Relaxed point defects in BaZn2As2 (P-3m1)

Each is one defect in a periodic cell, named by the atoms that it adds and removes. Nearby atoms may have rearranged, and its site needn't be the most stable one. Unless it was free, the lattice is the bulk crystal's, which may come from another functional.

Ba in place of one As atom (As19Ba11Zn20, charge +3), loosely relaxed in r2SCAN:
50
Lattice="-6.4185 -3.7057 -7.5933 -10.6975 3.7057 0 4.279 7.4114 -7.5933" pbc="T T T"
As -4.24 2.313 -13.072
As -10.672 6.116 -13.074
As -6.295 6.18 -13.088
Zn -0.075 4.903 -12.531
Zn -12.767 4.875 -12.377
Zn -8.545 4.89 -12.415
Zn -4.576 4.587 -12.286
Zn -8.523 2.392 -10.573
Zn -4.233 2.321 -10.488
Zn -12.859 2.442 -10.52
Zn -10.689 6.099 -10.544
Zn -6.454 6.15 -10.493
As -10.741 1.142 -9.91
As -8.552 4.858 -9.864
As -4.244 4.886 -9.862
As 0.017 4.865 -9.888
As -6.393 1.145 -9.805
As -12.796 4.86 -9.803
Zn -2.078 6.008 -9.759
As -6.447 8.58 -9.771
Ba -8.701 -0.005 -7.915
Ba -4.162 -0.086 -7.776
Ba -10.674 3.653 -7.669
Ba -6.4 3.665 -7.744
Ba -8.585 7.326 -7.683
Ba -12.833 -0.022 -7.558
Ba -2.15 3.557 -7.579
Ba -4.326 7.384 -7.577
Ba 0.097 7.377 -7.592
Ba -6.391 11.043 -7.622
As -4.333 2.387 -5.468
As -0.023 2.442 -5.489
As -12.806 2.459 -5.466
As -6.424 6.092 -5.486
As -2.088 6.138 -5.539
As -8.511 2.533 -5.447
Zn -4.193 4.96 -4.884
Ba -6.719 -0.004 -4.839
Zn -2.086 1.185 -4.763
Zn -0.014 4.866 -4.802
Zn -8.644 5.003 -4.811
Zn -10.69 1.242 -4.726
Zn -6.392 3.251 -4.188
Zn -4.196 2.302 -2.888
Zn -12.835 2.406 -2.94
Zn 0.009 2.391 -2.919
Zn -8.632 2.369 -2.804
As -2.095 1.139 -2.2
As -8.535 4.835 -2.238
As -6.403 1.212 -2.032

Ba in place of one As atom (As19Ba11Zn20, charge +5), loosely relaxed in r2SCAN:
50
Lattice="-6.4185 -3.7057 -7.5933 -10.6975 3.7057 0 4.279 7.4114 -7.5933" pbc="T T T"
As -4.298 2.445 -13.108
As -10.705 6.124 -13.121
As -6.429 6.221 -13.084
Zn -12.889 4.917 -12.401
Zn -8.573 4.872 -12.437
Zn -4.795 4.657 -12.233
Zn -9.764 8.016 -12.041
Zn -8.573 2.422 -10.563
Zn -12.859 2.375 -10.547
Zn -4.298 2.361 -10.549
Zn -10.753 6.022 -10.509
Zn -6.534 6.173 -10.487
As -12.844 4.887 -9.874
As -8.602 4.887 -9.865
Zn -2.346 6.051 -9.853
As -10.709 1.202 -9.828
As -6.455 1.203 -9.841
As -4.374 4.864 -9.834
As -0.08 4.912 -9.811
As -6.508 8.607 -9.76
Ba -4.153 0.04 -8.021
Ba -12.847 -0.033 -7.705
Ba -8.634 0.049 -7.736
Ba -10.71 3.703 -7.701
Ba -6.487 3.693 -7.692
Ba -2.167 3.615 -7.589
Ba -8.637 7.361 -7.65
Ba -4.381 7.392 -7.577
Ba -0.001 7.424 -7.614
As -2.149 6.168 -5.558
As -12.784 2.45 -5.486
As -8.632 2.537 -5.499
As -4.316 2.52 -5.473
As -0.027 2.482 -5.491
As -6.468 6.175 -5.479
Zn -0.065 4.933 -4.832
Zn -8.625 5.006 -4.804
Zn -4.277 5.055 -4.799
Ba -5.114 -0.49 -4.686
Zn -10.642 1.231 -4.719
Zn -2.054 1.317 -4.713
Zn -6.534 2.355 -4.42
Zn -8.745 2.44 -2.855
Zn -0.007 2.461 -2.93
Zn -12.802 2.508 -2.824
Zn -4.214 2.499 -2.836
As -6.507 1.161 -2.217
As -2.163 1.221 -2.189
As -8.602 4.878 -2.22
Ba -10.739 3.642 -0.113

Ba in place of one As atom (As19Ba11Zn20, charge -1), loosely relaxed in r2SCAN:
50
Lattice="-6.4185 -3.7057 -7.5933 -10.6975 3.7057 0 4.279 7.4114 -7.5933" pbc="T T T"
As -4.333 2.427 -13.076
As -10.832 6.222 -13.111
As -6.578 6.346 -13.007
Zn -4.318 5.067 -12.631
Zn -12.91 4.91 -12.421
Zn -8.701 4.919 -12.435
Zn -8.859 7.558 -11.742
Zn -4.323 2.479 -10.563
Zn -12.87 2.431 -10.463
Zn -8.632 2.452 -10.495
Zn -6.421 6.168 -10.495
Zn -10.793 6.242 -10.449
As -12.885 4.945 -9.86
As -4.287 4.944 -9.945
As -10.752 1.219 -9.768
As -6.476 1.251 -9.83
As -8.62 4.962 -9.85
As -6.478 8.655 -9.826
As -0.037 4.953 -9.545
Zn -2.208 6.196 -9.519
Ba -4.263 0.139 -7.77
Ba -12.937 0.007 -7.711
Ba -10.754 3.743 -7.659
Ba -6.47 3.72 -7.692
Ba -8.577 0.031 -7.558
Ba -2.217 3.679 -7.595
Ba -8.577 7.393 -7.619
Ba -4.403 7.41 -7.587
Ba 0.006 7.524 -7.561
As -0.044 2.538 -5.486
As -12.906 2.559 -5.493
As -8.63 2.621 -5.484
As -4.322 2.573 -5.482
As -2.157 6.222 -5.451
As -6.459 6.148 -5.428
Zn -6.524 1.26 -5.044
Zn -2.183 1.356 -4.852
Zn -10.711 1.435 -4.83
Zn -8.658 5.031 -4.783
Zn -4.28 4.973 -4.801
Zn -0.03 4.968 -4.837
Ba -5.33 -1.749 -4.73
Zn -12.924 2.51 -2.882
Zn -8.584 2.465 -2.922
Zn -4.355 2.5 -2.941
Zn -0.068 2.51 -2.917
As -6.457 1.196 -2.365
As -2.216 1.294 -2.282
As -8.657 4.955 -2.189
Ba -0.172 -0.057 -0.19

Ba in place of one As atom (As19Ba11Zn20, charge +2, atomic moments summing to 0.5 μB), loosely relaxed in r2SCAN:
50
Lattice="-6.4185 -3.7057 -7.5933 -10.6975 3.7057 0 4.279 7.4114 -7.5933" pbc="T T T"
As -4.231 2.332 -13.08
As -10.673 6.09 -13.077
As -6.315 6.163 -13.08
Zn -10.736 8.537 -12.485
Zn -12.789 4.862 -12.383
Zn -8.517 4.886 -12.411
Zn -4.441 4.67 -12.341
Zn -4.248 2.349 -10.505
Zn -12.849 2.442 -10.498
Zn -8.536 2.401 -10.55
Zn -10.688 6.104 -10.532
Zn -6.451 6.138 -10.502
As -10.732 1.149 -9.884
As -4.265 4.871 -9.874
As -0.01 4.873 -9.909
As -6.404 1.143 -9.814
As -12.81 4.88 -9.819
As -8.565 4.864 -9.85
As -6.453 8.578 -9.804
Zn -2.119 6.029 -9.686
Ba -8.697 -0.023 -7.871
Ba -4.159 -0.074 -7.797
Ba -10.689 3.644 -7.663
Ba -6.425 3.65 -7.727
Ba -8.576 7.329 -7.69
Ba -12.835 -0.031 -7.584
Ba -2.136 3.578 -7.589
Ba -4.344 7.349 -7.586
Ba 0.087 7.357 -7.586
Ba -6.407 11.05 -7.641
As -4.286 2.408 -5.463
As -0.007 2.438 -5.493
As -12.87 2.458 -5.479
As -8.553 2.456 -5.485
As -6.428 6.054 -5.46
As -2.08 6.133 -5.515
Zn -4.167 4.931 -4.862
Ba -6.523 0.085 -4.788
Zn -10.714 1.242 -4.783
Zn -2.101 1.197 -4.789
Zn -8.68 4.93 -4.822
Zn 0.009 4.881 -4.817
Zn -6.418 3.398 -4.136
Zn -8.602 2.341 -2.853
Zn -4.244 2.319 -2.879
Zn -12.838 2.41 -2.941
Zn 0 2.391 -2.921
As -8.55 4.833 -2.253
As -2.109 1.143 -2.226
As -6.42 1.186 -1.984

Ba in place of one As atom (As19Ba11Zn20, charge +4, atomic moments summing to 0.3 μB), loosely relaxed in r2SCAN:
50
Lattice="-6.4185 -3.7057 -7.5933 -10.6975 3.7057 0 4.279 7.4114 -7.5933" pbc="T T T"
As -4.256 2.342 -13.081
As -10.675 6.117 -13.084
As -6.324 6.203 -13.093
Zn -12.802 4.886 -12.362
Zn -8.535 4.891 -12.414
Zn -10.405 8.443 -12.342
Zn -4.707 4.572 -12.247
Zn -8.516 2.39 -10.593
Zn -4.223 2.321 -10.497
Zn -12.85 2.425 -10.529
Zn -10.675 6.061 -10.52
Zn -6.455 6.154 -10.487
As -10.738 1.137 -9.927
As -8.542 4.848 -9.869
As -4.233 4.889 -9.873
As 0.012 4.871 -9.882
As -6.389 1.145 -9.832
As -12.79 4.854 -9.81
Zn -2.086 6.026 -9.756
As -6.443 8.579 -9.759
Ba -8.701 0.017 -7.942
Ba -4.163 -0.08 -7.823
Ba -6.412 3.66 -7.753
Ba -10.655 3.645 -7.681
Ba -8.595 7.326 -7.67
Ba -12.823 -0.022 -7.601
Ba -2.161 3.558 -7.573
Ba -4.332 7.381 -7.579
Ba 0.094 7.385 -7.594
Ba -6.395 11.06 -7.645
As -2.103 6.149 -5.562
As -4.373 2.396 -5.472
As -0.053 2.44 -5.502
As -12.807 2.479 -5.472
As -8.524 2.512 -5.452
As -6.449 6.103 -5.496
Zn -4.217 4.969 -4.886
Ba -6.688 -0.013 -4.826
Zn -0.029 4.878 -4.826
Zn -8.675 5.004 -4.818
Zn -10.689 1.243 -4.7
Zn -2.14 1.22 -4.736
Zn -6.42 3.3 -4.187
Zn -4.226 2.301 -2.884
Zn -12.795 2.44 -2.893
Zn 0.019 2.392 -2.941
Zn -8.615 2.35 -2.817
As -8.526 4.825 -2.253
As -2.098 1.158 -2.2
As -6.409 1.191 -2.026

Zn in place of one As atom (As19Ba10Zn21, charge +1), relaxed in r2SCAN:
50
Lattice="-6.4185 -3.7057 -7.5933 -10.6975 3.7057 0 4.279 7.4114 -7.5933" pbc="T T T"
As -10.642 6.121 -13.061
As -4.232 2.556 -12.982
As -6.383 6.154 -13.009
Zn -10.445 8.58 -12.581
Zn -8.537 4.906 -12.347
Zn -12.831 4.961 -12.338
Zn -4.268 5.063 -12.179
Zn -10.733 6.165 -10.498
Zn -12.845 2.437 -10.443
Zn -4.304 2.428 -10.423
Zn -8.55 2.452 -10.443
Zn -6.485 6.157 -10.418
Zn -2.434 6.159 -10.33
As -0.175 4.988 -10.021
As -10.683 1.197 -9.752
As -12.843 4.915 -9.767
As -8.591 4.941 -9.762
As -6.43 1.199 -9.733
As -6.484 8.624 -9.736
As -4.413 4.879 -9.621
Ba -12.801 -0.021 -7.609
Ba -8.528 -0.039 -7.584
Ba -4.201 -0.025 -7.637
Ba -10.658 3.706 -7.633
Ba -2.146 3.682 -7.593
Ba -8.614 7.447 -7.613
Ba -4.316 7.381 -7.553
Ba -0.004 7.384 -7.591
Ba -6.474 3.654 -7.547
As -12.681 2.486 -5.465
As -4.26 2.424 -5.417
As -8.558 2.45 -5.408
As 0.032 2.49 -5.429
As -2.126 6.143 -5.419
As -6.431 6.182 -5.427
Zn -6.192 -1.423 -5.159
Zn -10.658 1.192 -4.727
Zn -2.083 1.23 -4.729
Zn -4.291 4.942 -4.742
Zn -8.554 4.964 -4.728
Zn 0.025 4.97 -4.728
Zn -6.434 1.523 -4.589
Zn -12.882 2.454 -2.906
Zn -8.639 2.45 -2.811
Zn -4.238 2.447 -2.827
Zn -0.006 2.452 -2.85
As -6.475 1.189 -2.155
As -8.566 4.906 -2.175
As -2.144 1.198 -2.148
Ba -10.666 3.679 -0.026

Zn in place of one As atom (As19Ba10Zn21, charge +3), relaxed in r2SCAN:
50
Lattice="-6.4185 -3.7057 -7.5933 -10.6975 3.7057 0 4.279 7.4114 -7.5933" pbc="T T T"
As -4.259 2.472 -13.051
As -6.402 6.22 -13.06
As -10.703 6.186 -13.049
Zn -8.54 4.926 -12.352
Zn -4.585 4.776 -12.286
Zn -12.838 4.95 -12.336
Zn -10.372 8.481 -12.266
Zn -12.83 2.431 -10.475
Zn -8.545 2.443 -10.484
Zn -4.25 2.395 -10.461
Zn -10.7 6.101 -10.46
Zn -6.46 6.219 -10.458
Zn -2.124 6.145 -10.055
As -10.685 1.206 -9.792
As -6.401 1.225 -9.781
As -12.829 4.901 -9.77
As -8.542 4.926 -9.805
As -4.244 4.936 -9.848
As -0.013 4.925 -9.831
As -6.44 8.645 -9.748
Ba -8.583 0.038 -7.699
Ba -4.241 -0.009 -7.688
Ba -12.824 -0.015 -7.639
Ba -10.677 3.702 -7.647
Ba -6.422 3.717 -7.633
Ba -2.126 3.664 -7.567
Ba -8.582 7.397 -7.604
Ba -4.3 7.418 -7.571
Ba 0.03 7.43 -7.59
As -8.581 2.486 -5.458
As -4.264 2.473 -5.456
As -6.422 6.197 -5.453
As -2.137 6.186 -5.472
As -12.816 2.497 -5.446
As 0.009 2.474 -5.436
Zn -6.498 -1.163 -5.002
Zn -0.031 4.948 -4.755
Zn -8.554 4.993 -4.756
Zn -4.289 4.99 -4.765
Zn -10.679 1.249 -4.722
Zn -2.119 1.252 -4.726
Zn -6.424 1.631 -4.678
Zn -12.807 2.499 -2.855
Zn -8.623 2.469 -2.863
Zn -4.211 2.461 -2.864
Zn 0.022 2.457 -2.875
As -6.422 1.184 -2.26
As -2.121 1.229 -2.165
As -8.544 4.91 -2.185
Ba -10.698 3.704 -0.074

Zn in place of one As atom (As19Ba10Zn21, charge -1), relaxed in r2SCAN:
50
Lattice="-6.4185 -3.7057 -7.5933 -10.6975 3.7057 0 4.279 7.4114 -7.5933" pbc="T T T"
As -4.309 2.389 -13.004
As -10.701 6.119 -13.03
As -6.502 6.2 -13.03
Zn -4.283 4.98 -12.562
Zn -8.586 4.941 -12.371
Zn -12.848 4.916 -12.34
Zn -4.271 2.479 -10.466
Zn -10.718 6.184 -10.481
Zn -6.413 6.163 -10.476
Zn -12.836 2.449 -10.436
Zn -8.544 2.469 -10.441
Zn -2.214 6.36 -10.353
As -0.085 5.003 -9.932
As -8.556 4.949 -9.763
As -4.262 4.969 -9.834
As -6.426 8.64 -9.758
As -10.684 1.226 -9.734
As -6.416 1.223 -9.732
As -12.838 4.929 -9.737
Ba -4.26 -0.002 -7.553
Ba -12.881 0.066 -7.574
Ba -10.634 3.7 -7.594
Ba -6.393 3.701 -7.598
Ba -2.145 3.714 -7.604
Ba -8.595 7.419 -7.64
Ba -4.29 7.389 -7.577
Ba 0.02 7.415 -7.578
Ba -6.421 11.082 -7.571
Ba -8.521 -0.021 -7.518
As 0.003 2.462 -5.456
As -12.722 2.515 -5.439
As -8.488 2.47 -5.394
As -4.257 2.48 -5.401
As -6.411 6.157 -5.425
As -2.114 6.163 -5.413
Zn -6.4 -1.356 -5.304
Zn -4.212 -2.426 -4.997
Zn -10.646 1.256 -4.755
Zn -2.118 1.262 -4.751
Zn -8.564 4.944 -4.755
Zn 0.008 4.891 -4.753
Zn -4.242 4.93 -4.739
Zn -6.385 1.095 -4.633
Zn -12.85 2.467 -2.885
Zn -0.018 2.465 -2.853
Zn -8.547 2.476 -2.838
Zn -4.276 2.469 -2.829
As -2.143 1.234 -2.165
As -8.583 4.95 -2.185
As -6.418 1.318 -2.013

Zn in place of one As atom (As19Ba10Zn21, charge -3), loosely relaxed in r2SCAN:
50
Lattice="-6.4185 -3.7057 -7.5933 -10.6975 3.7057 0 4.279 7.4114 -7.5933" pbc="T T T"
Ba -2.13 3.693 -15.124
As -4.282 2.433 -12.991
As -10.688 6.142 -12.979
As -6.479 6.216 -12.987
Zn -4.146 5.049 -12.475
Zn -0.131 5.05 -12.448
Zn -12.825 4.928 -12.344
Zn -8.569 4.963 -12.346
Zn -2.183 6.104 -10.678
Zn -12.841 2.457 -10.438
Zn -8.564 2.452 -10.428
Zn -4.301 2.495 -10.441
Zn -6.382 6.126 -10.442
Zn -10.693 6.21 -10.429
As -10.724 1.219 -9.753
As -6.434 1.213 -9.764
As -12.847 4.94 -9.761
As -8.562 4.919 -9.729
As -4.299 4.909 -9.679
As -0.011 4.934 -9.697
As -6.407 8.628 -9.745
Ba -12.88 0.018 -7.573
Ba -10.711 3.704 -7.578
Ba -6.42 3.658 -7.569
Ba -2.13 3.73 -7.602
Ba -8.532 7.405 -7.594
Ba -4.249 7.403 -7.607
Ba 0.03 7.422 -7.585
Ba -8.584 0.026 -7.533
Ba -4.255 0.016 -7.527
Zn -6.423 -1.209 -5.601
As -12.783 2.494 -5.404
As -8.561 2.541 -5.404
As -4.214 2.541 -5.403
As 0.012 2.487 -5.435
As -6.387 6.167 -5.432
As -2.094 6.204 -5.414
Zn -6.405 1.123 -4.894
Zn 0.024 4.924 -4.757
Zn -4.223 4.968 -4.755
Zn -10.683 1.28 -4.742
Zn -2.109 1.257 -4.746
Zn -8.564 4.963 -4.749
Zn -8.501 2.434 -2.864
Zn -4.317 2.43 -2.858
Zn -12.871 2.418 -2.839
Zn -0.006 2.455 -2.82
As -2.141 1.216 -2.173
As -8.563 4.933 -2.175
As -6.405 1.188 -2.145

Zn in place of one As atom (As19Ba10Zn21, charge +2, atomic moments summing to 0.4 μB), relaxed in r2SCAN:
50
Lattice="-6.4185 -3.7057 -7.5933 -10.6975 3.7057 0 4.279 7.4114 -7.5933" pbc="T T T"
As -10.66 6.141 -13.062
As -4.234 2.514 -13.035
As -6.389 6.194 -13.045
Zn -8.529 4.91 -12.358
Zn -10.419 8.514 -12.427
Zn -12.824 4.958 -12.335
Zn -4.484 4.861 -12.232
Zn -4.264 2.414 -10.454
Zn -12.83 2.452 -10.475
Zn -8.555 2.463 -10.466
Zn -10.722 6.144 -10.482
Zn -6.471 6.2 -10.438
Zn -2.268 6.235 -10.226
As -0.106 4.978 -9.945
As -10.684 1.215 -9.773
As -6.412 1.231 -9.769
As -12.834 4.919 -9.766
As -8.568 4.948 -9.79
As -4.311 4.927 -9.757
As -6.452 8.645 -9.756
Ba -4.236 -0.011 -7.661
Ba -12.818 0.008 -7.62
Ba -8.542 0.012 -7.642
Ba -10.656 3.713 -7.637
Ba -6.444 3.692 -7.596
Ba -2.144 3.687 -7.586
Ba -8.602 7.429 -7.626
Ba -4.3 7.403 -7.578
Ba 0.008 7.413 -7.6
As -12.757 2.502 -5.453
As -6.423 6.196 -5.455
As -4.284 2.427 -5.428
As -8.557 2.472 -5.433
As 0.015 2.49 -5.441
As -2.133 6.162 -5.448
Zn -6.258 -1.306 -5.131
Zn -4.297 4.944 -4.751
Zn -8.552 4.984 -4.759
Zn -0.006 4.96 -4.75
Zn -10.658 1.235 -4.736
Zn -2.114 1.252 -4.724
Zn -6.448 1.46 -4.624
Zn -12.844 2.48 -2.877
Zn 0.008 2.466 -2.868
Zn -8.614 2.486 -2.847
Zn -4.24 2.463 -2.841
As -6.448 1.248 -2.151
As -2.131 1.225 -2.155
As -8.549 4.932 -2.197
Ba -10.662 3.693 -0.066

Zn in place of one As atom (As19Ba10Zn21, charge -2, atomic moments summing to 0.4 μB), relaxed in r2SCAN:
50
Lattice="-6.4185 -3.7057 -7.5933 -10.6975 3.7057 0 4.279 7.4114 -7.5933" pbc="T T T"
Ba -2.144 3.692 -15.136
As -4.298 2.401 -13.005
As -10.695 6.115 -13.003
As -6.486 6.205 -13.005
Zn -4.215 4.995 -12.516
Zn -0.041 4.994 -12.504
Zn -8.576 4.945 -12.361
Zn -12.837 4.909 -12.34
Zn -4.279 2.486 -10.461
Zn -10.712 6.203 -10.456
Zn -6.401 6.152 -10.455
Zn -2.167 6.244 -10.48
Zn -12.836 2.456 -10.437
Zn -8.548 2.469 -10.441
As -6.421 1.224 -9.753
As -4.272 4.945 -9.768
As -0.029 4.966 -9.788
As -10.701 1.225 -9.745
As -12.843 4.935 -9.747
As -8.561 4.939 -9.746
As -6.421 8.64 -9.746
Ba -12.875 0.036 -7.567
Ba -10.68 3.694 -7.584
Ba -6.4 3.686 -7.59
Ba -2.138 3.717 -7.613
Ba -8.558 7.415 -7.616
Ba -4.276 7.397 -7.594
Ba 0.026 7.418 -7.582
Ba -8.552 0 -7.516
Ba -4.272 -0.005 -7.521
Zn -6.414 -1.264 -5.438
As -12.762 2.495 -5.425
As -8.529 2.511 -5.398
As -4.226 2.516 -5.415
As 0.001 2.469 -5.446
As -6.401 6.154 -5.43
As -2.103 6.181 -5.422
Zn -6.389 1.125 -4.79
Zn -2.113 1.25 -4.753
Zn -8.569 4.95 -4.753
Zn 0.011 4.9 -4.758
Zn -10.671 1.273 -4.744
Zn -4.23 4.947 -4.748
Zn -12.855 2.451 -2.872
Zn -4.296 2.457 -2.859
Zn -8.539 2.464 -2.847
Zn -0.016 2.462 -2.843
As -2.146 1.23 -2.17
As -8.574 4.946 -2.176
As -6.414 1.258 -2.096
